Relaxed point defects in GePt2Cu3Be12 (Imm2)

Each is one defect in a periodic cell, named by the atoms that it adds and removes. Nearby atoms may have rearranged, and its site needn't be the most stable one. Unless it was free, the lattice is the bulk crystal's, which may come from another functional.

One interstitial H atom (Be24Cu6Ge2HPt4), relaxed in r2SCAN with the lattice free:
37
Lattice="0 -12.9446 0 -2.1861 19.4168 3.0652 -4.3539 0 -6.1174" pbc="T T T"
Be -4.418 -5.375 -3.863
Be -4.378 -3.274 -3.863
H -3.568 -0.005 -3.927
Be -4.378 3.263 -3.863
Be -4.418 5.365 -3.863
Be -4.455 -1.19 -3.723
Be -4.455 1.179 -3.722
Be -3.262 -0.005 -2.406
Be -3.3 -4.275 -2.289
Be -5.46 4.252 -2.274
Be -3.3 4.264 -2.289
Be -5.46 8.682 -2.274
Be -5.538 12.939 -2.272
Cu -4.146 6.467 -1.635
Cu -4.381 2.066 -1.509
Cu -4.382 10.868 -1.509
Be -2.204 -1.126 -0.866
Be -2.204 1.115 -0.866
Be -2.196 -3.231 -0.795
Be -2.196 3.221 -0.795
Be -2.197 -5.34 -0.713
Be -2.197 5.329 -0.713
Ge -0.073 -0.005 -0.093
Pt -0.029 -8.62 -0.016
Pt -0.029 -4.335 -0.016
Pt -4.377 8.647 -0.016
Ge -4.317 12.939 -0.012
Pt -4.377 17.231 -0.016
Be -3.315 6.467 0.682
Be -1.087 6.467 0.697
Be -1.119 -2.198 0.759
Be -1.119 2.187 0.759
Be -3.274 10.747 0.769
Be -3.274 15.131 0.769
Cu -2.175 12.939 1.425
Cu -2.205 4.349 1.549
Cu -2.205 8.584 1.549
